Relaxed surfaces of Cr5O12 (Pbcn)

Miller indices refer to the conventional cell with roughly a = 12.3 Å, b = 8.4 Å, c = 8.4 Å. A slab's termination, or an adsorbate's site, needn't be the most stable one. Unless it was free, the lattice is the bulk crystal's, which may come from another functional.

A (100) slab with H added as an adsorbate (20 Cr, 1 H and 48 O atoms, net moment 1 μB), relaxed in r2SCAN+U with the first 18 atoms held:
69
Lattice="8.1899 0 0 0 8.2127 0 0 0 26.3561" pbc="T T F"
O 5.272 3.707 5.68
O 1.157 4.463 5.697
O 3.355 2.064 6.145
O 7.456 6.144 6.139
Cr 4.322 3.124 6.782
Cr 0.221 5.082 6.792
O 7.488 3.931 7.617
O 3.412 4.301 7.582
O 6.975 0.193 7.815
O 2.877 8.028 7.806
O 0.983 1.795 7.933
O 5.082 6.425 7.932
Cr 7.276 2.134 8.014
O 5.337 2.292 8.004
O 1.247 5.918 8.002
Cr 3.185 6.089 8.009
Cr 2.041 0.839 8.766
Cr 6.138 7.378 8.771
O 3.079 1.807 9.628
O 7.177 6.41 9.629
O 5.258 0.101 9.784
O 1.164 8.114 9.779
Cr 4.972 2.049 9.914
O 7.002 2.259 9.91
O 2.914 5.958 9.904
Cr 0.884 6.166 9.916
O 4.823 3.972 10.145
O 0.727 4.244 10.159
Cr 7.964 3.23 11.037
Cr 3.877 4.987 11.028
O 2.909 0.045 11.94
O 4.79 1.851 11.854
O 2.918 4.149 11.914
O 7.001 4.067 11.92
O 0.725 6.381 11.852
O 7.012 8.171 11.931
O 0.694 2.267 12.016
O 4.81 5.945 12.001
Cr 3.862 0.889 12.824
Cr 7.967 7.331 12.819
O 0.706 0.134 13.735
O 4.828 8.093 13.692
Cr 4.995 6.173 13.936
O 7.016 6.35 13.923
O 2.89 1.854 13.953
Cr 0.859 2.048 13.961
O 1.168 3.999 14.079
O 5.235 4.222 14.094
O 3.102 5.907 14.22
O 7.155 2.308 14.258
Cr 6.117 3.288 15.105
Cr 2.061 4.939 15.075
Cr 3.157 1.993 15.839
O 5.385 6.508 15.846
O 1.192 1.833 15.889
O 1.026 5.902 15.913
Cr 7.327 6.283 15.864
O 5.07 2.315 15.973
O 3.323 0.16 16.142
O 2.886 3.923 16.063
O 6.955 4.307 16.059
O 7.64 7.9 16.672
Cr 4.318 7.334 17.017
Cr 0.362 0.998 17.247
O 3.447 6.249 17.746
H 6.455 1.797 17.848
O 7.384 2.009 18.036
O 5.189 8.13 18.064
O 1.478 0.52 18.227

A (100) slab with H added as an adsorbate (20 Cr, 1 H and 48 O atoms, net moment 1 μB), relaxed in r2SCAN+U with the first 18 atoms held:
69
Lattice="8.1899 0 0 0 8.2127 0 0 0 26.3561" pbc="T T F"
O 5.272 3.707 5.68
O 1.157 4.463 5.697
O 3.355 2.064 6.145
O 7.456 6.144 6.139
Cr 4.322 3.124 6.782
Cr 0.221 5.082 6.792
O 7.488 3.931 7.617
O 3.412 4.301 7.582
O 6.975 0.193 7.815
O 2.877 8.028 7.806
O 0.983 1.795 7.933
O 5.082 6.425 7.932
Cr 7.276 2.134 8.014
O 5.337 2.292 8.004
O 1.247 5.918 8.002
Cr 3.185 6.089 8.009
Cr 2.041 0.839 8.766
Cr 6.138 7.378 8.771
O 3.078 1.806 9.629
O 7.179 6.412 9.63
O 5.256 0.098 9.784
O 1.163 8.118 9.781
Cr 4.97 2.044 9.918
O 7.001 2.26 9.908
O 2.918 5.959 9.907
Cr 0.885 6.173 9.914
O 4.819 3.964 10.147
O 0.719 4.256 10.141
Cr 7.963 3.239 11.02
Cr 3.876 4.979 11.033
O 4.806 1.83 11.857
O 2.909 4.141 11.909
O 7.01 4.068 11.922
O 0.713 6.387 11.854
O 7.008 8.177 11.928
O 2.916 0.039 11.955
O 0.72 2.276 11.976
O 4.818 5.913 12.018
Cr 3.879 0.875 12.839
Cr 7.97 7.349 12.82
O 0.724 0.162 13.698
O 4.823 8.067 13.71
Cr 0.864 2.088 13.9
O 7.013 6.38 13.948
O 2.911 1.865 13.957
Cr 4.999 6.106 13.955
O 1.149 4.036 14.058
O 7.16 2.269 14.174
O 5.215 4.199 14.179
O 3.094 5.909 14.219
Cr 6.256 3.286 15.14
Cr 2.031 4.972 15.068
O 1.191 1.875 15.833
Cr 3.112 2.015 15.85
Cr 7.29 6.274 15.84
O 1.017 5.982 15.89
O 5.348 6.459 15.883
O 7.138 4.392 15.992
O 5.025 2.348 16.146
O 2.839 3.952 16.063
O 3.312 0.193 16.217
O 7.548 8.074 16.271
H 5.516 1.813 16.807
Cr 0.172 1.087 17.049
Cr 4.326 7.342 17.046
O 7.279 2.141 17.553
O 3.466 6.308 17.853
O 5.274 8.148 18.018
O 1.083 0.611 18.23

A (100) slab with H added as an adsorbate (20 Cr, 1 H and 48 O atoms, net moment 1 μB), relaxed in r2SCAN+U with the first 18 atoms held:
69
Lattice="8.1899 0 0 0 8.2127 0 0 0 26.3561" pbc="T T F"
O 5.272 3.707 5.68
O 1.157 4.463 5.697
O 3.355 2.064 6.145
O 7.456 6.144 6.139
Cr 4.322 3.124 6.782
Cr 0.221 5.082 6.792
O 7.488 3.931 7.617
O 3.412 4.301 7.582
O 6.975 0.193 7.815
O 2.877 8.028 7.806
O 0.983 1.795 7.933
O 5.082 6.425 7.932
Cr 7.276 2.134 8.014
O 5.337 2.292 8.004
O 1.247 5.918 8.002
Cr 3.185 6.089 8.009
Cr 2.041 0.839 8.766
Cr 6.138 7.378 8.771
O 3.08 1.806 9.629
O 7.177 6.409 9.628
O 5.258 0.1 9.784
O 1.165 8.114 9.78
Cr 4.973 2.049 9.916
O 7.004 2.257 9.908
O 2.913 5.957 9.904
Cr 0.882 6.166 9.914
O 0.732 4.243 10.141
O 4.826 3.972 10.152
Cr 7.979 3.225 11.024
Cr 3.874 4.987 11.031
O 4.8 1.841 11.859
O 2.914 4.147 11.914
O 7.027 4.062 11.918
O 0.704 6.369 11.853
O 7.016 8.178 11.934
O 2.912 0.041 11.952
O 0.728 2.26 11.984
O 4.794 5.95 12.006
Cr 3.875 0.881 12.833
Cr 7.964 7.331 12.823
O 0.733 0.125 13.708
O 4.827 8.085 13.712
Cr 0.885 2.042 13.92
O 6.988 6.373 13.94
O 2.925 1.847 13.979
Cr 4.951 6.151 13.955
O 1.16 3.996 14.059
O 5.203 4.232 14.071
O 7.186 2.249 14.18
O 3.062 5.915 14.231
Cr 6.157 3.258 14.995
Cr 2.033 4.927 15.078
Cr 7.277 6.185 15.828
O 1.198 1.83 15.854
Cr 3.12 1.954 15.881
O 0.991 5.884 15.921
O 5.329 6.421 15.868
O 2.87 3.903 16.046
O 7.019 4.326 15.965
O 5.063 2.285 16.114
O 3.305 0.14 16.258
O 7.552 7.994 16.297
H 5.571 1.975 16.9
Cr 0.165 1.02 17.066
Cr 4.307 7.259 17.068
O 7.273 2.052 17.612
O 3.425 6.195 17.812
O 5.249 7.995 18.093
O 1.095 0.541 18.233

A (100) slab with H added as an adsorbate (20 Cr, 1 H and 48 O atoms, net moment 1 μB), relaxed in r2SCAN+U with the first 18 atoms held:
69
Lattice="8.1899 0 0 0 8.2127 0 0 0 26.3561" pbc="T T F"
O 5.272 3.707 5.68
O 1.157 4.463 5.697
O 3.355 2.064 6.145
O 7.456 6.144 6.139
Cr 4.322 3.124 6.782
Cr 0.221 5.082 6.792
O 7.488 3.931 7.617
O 3.412 4.301 7.582
O 6.975 0.193 7.815
O 2.877 8.028 7.806
O 0.983 1.795 7.933
O 5.082 6.425 7.932
Cr 7.276 2.134 8.014
O 5.337 2.292 8.004
O 1.247 5.918 8.002
Cr 3.185 6.089 8.009
Cr 2.041 0.839 8.766
Cr 6.138 7.378 8.771
O 3.079 1.807 9.628
O 7.177 6.41 9.629
O 5.258 0.1 9.783
O 1.164 8.114 9.779
Cr 4.973 2.049 9.916
O 7.003 2.259 9.909
O 2.913 5.956 9.905
Cr 0.883 6.167 9.913
O 0.726 4.245 10.147
O 4.822 3.971 10.159
Cr 7.969 3.231 11.029
Cr 3.87 4.986 11.038
O 2.923 0.028 11.924
O 4.811 1.833 11.852
O 2.905 4.148 11.917
O 7.013 4.068 11.917
O 0.706 6.369 11.853
O 7.002 8.159 11.943
O 0.712 2.268 11.997
O 4.789 5.942 12.022
Cr 3.871 0.873 12.814
Cr 7.962 7.322 12.826
O 0.725 0.128 13.699
O 4.809 8.083 13.726
O 2.902 1.846 13.919
Cr 0.886 2.051 13.928
O 6.999 6.344 13.948
Cr 4.963 6.166 13.974
O 1.168 3.989 14.088
O 5.245 4.207 14.09
O 7.183 2.306 14.203
O 3.071 5.918 14.28
Cr 6.134 3.252 15.072
Cr 2.044 4.914 15.117
Cr 3.204 1.928 15.832
Cr 7.276 6.182 15.837
O 1.251 1.765 15.858
O 5.103 2.261 15.892
O 5.339 6.429 15.878
O 0.974 5.838 15.983
O 2.888 3.88 16.055
O 6.958 4.259 16.067
O 7.516 7.995 16.182
O 3.452 0.272 16.572
Cr 0.245 0.896 17.037
Cr 4.399 7.22 17.203
O 7.42 1.882 17.755
O 3.5 6.104 17.814
O 1.148 0.207 18.113
H 6.052 0.453 18.113
O 5.529 7.877 18.35

A (100) slab with H added as an adsorbate (20 Cr, 1 H and 48 O atoms, net moment 1 μB), relaxed in r2SCAN+U with the first 18 atoms held:
69
Lattice="8.1899 0 0 0 8.2127 0 0 0 26.3561" pbc="T T F"
O 5.272 3.707 5.68
O 1.157 4.463 5.697
O 3.355 2.064 6.145
O 7.456 6.144 6.139
Cr 4.322 3.124 6.782
Cr 0.221 5.082 6.792
O 7.488 3.931 7.617
O 3.412 4.301 7.582
O 6.975 0.193 7.815
O 2.877 8.028 7.806
O 0.983 1.795 7.933
O 5.082 6.425 7.932
Cr 7.276 2.134 8.014
O 5.337 2.292 8.004
O 1.247 5.918 8.002
Cr 3.185 6.089 8.009
Cr 2.041 0.839 8.766
Cr 6.138 7.378 8.771
O 3.078 1.807 9.628
O 7.178 6.41 9.629
O 5.258 0.101 9.784
O 1.164 8.114 9.778
Cr 4.972 2.049 9.914
O 7.001 2.259 9.91
O 2.915 5.957 9.904
Cr 0.884 6.166 9.915
O 4.823 3.972 10.146
O 0.726 4.244 10.159
Cr 7.963 3.23 11.036
Cr 3.878 4.987 11.029
O 2.911 0.04 11.937
O 4.789 1.849 11.853
O 2.919 4.149 11.914
O 7.001 4.066 11.92
O 0.727 6.38 11.852
O 7.011 8.166 11.933
O 0.693 2.265 12.013
O 4.812 5.943 12.003
Cr 3.862 0.886 12.823
Cr 7.968 7.328 12.82
O 0.705 0.132 13.735
O 4.828 8.092 13.692
O 2.885 1.851 13.947
Cr 5 6.171 13.939
O 7.021 6.346 13.926
Cr 0.854 2.048 13.959
O 1.168 3.997 14.077
O 5.243 4.223 14.098
O 3.107 5.902 14.22
O 7.152 2.304 14.255
Cr 6.117 3.282 15.109
Cr 2.064 4.934 15.073
Cr 3.152 1.989 15.832
O 5.391 6.511 15.85
O 1.183 1.832 15.884
O 1.034 5.895 15.917
Cr 7.335 6.273 15.866
O 5.058 2.312 15.963
O 3.318 0.15 16.123
O 2.888 3.918 16.063
O 6.958 4.299 16.062
O 7.652 7.876 16.687
Cr 4.332 7.358 17.011
Cr 0.368 0.989 17.245
O 3.48 6.284 17.775
H 6.428 1.643 17.865
O 7.34 1.96 18.007
O 5.205 8.194 18.029
O 1.483 0.522 18.235

A (100) slab (20 Cr and 48 O atoms), relaxed in r2SCAN+U with the first 18 atoms held:
68
Lattice="8.1899 0 0 0 8.2127 0 0 0 26.3561" pbc="T T F"
O 5.272 3.707 5.68
O 1.157 4.463 5.697
O 3.355 2.064 6.145
O 7.456 6.144 6.139
Cr 4.322 3.124 6.782
Cr 0.221 5.082 6.792
O 7.488 3.931 7.617
O 3.412 4.301 7.582
O 6.975 0.193 7.815
O 2.877 8.028 7.806
O 0.983 1.795 7.933
O 5.082 6.425 7.932
Cr 7.276 2.134 8.014
O 5.337 2.292 8.004
O 1.247 5.918 8.002
Cr 3.185 6.089 8.009
Cr 2.041 0.839 8.766
Cr 6.138 7.378 8.771
O 3.079 1.806 9.629
O 7.177 6.41 9.629
O 5.258 0.099 9.784
O 1.164 8.115 9.779
Cr 4.973 2.047 9.916
O 7.004 2.259 9.91
O 2.913 5.957 9.904
Cr 0.882 6.168 9.914
O 4.822 3.969 10.148
O 0.728 4.247 10.151
Cr 7.969 3.232 11.031
Cr 3.875 4.985 11.028
O 2.915 0.043 11.94
O 4.805 1.839 11.856
O 2.915 4.148 11.914
O 7.012 4.07 11.918
O 0.711 6.38 11.854
O 7.012 8.177 11.939
O 0.709 2.272 12.003
O 4.805 5.944 12.001
Cr 3.874 0.879 12.827
Cr 7.97 7.338 12.825
O 0.728 0.141 13.706
O 4.822 8.075 13.706
Cr 0.881 2.062 13.942
Cr 4.974 6.153 13.941
O 7.005 6.364 13.945
O 2.912 1.852 13.951
O 1.163 4.008 14.075
O 5.256 4.205 14.074
O 7.175 2.305 14.226
O 3.079 5.911 14.226
Cr 6.136 3.271 15.086
Cr 2.041 4.944 15.088
Cr 3.184 1.981 15.846
Cr 7.279 6.237 15.84
O 1.246 1.815 15.855
O 5.081 2.314 15.923
O 0.986 5.9 15.925
O 5.34 6.401 15.853
O 2.881 3.922 16.048
O 6.973 4.298 16.043
O 7.496 8.036 16.234
O 3.399 0.185 16.26
Cr 0.222 0.975 17.065
Cr 4.328 7.243 17.071
O 7.452 2.034 17.715
O 3.379 6.184 17.738
O 1.155 0.357 18.162
O 5.28 7.859 18.154
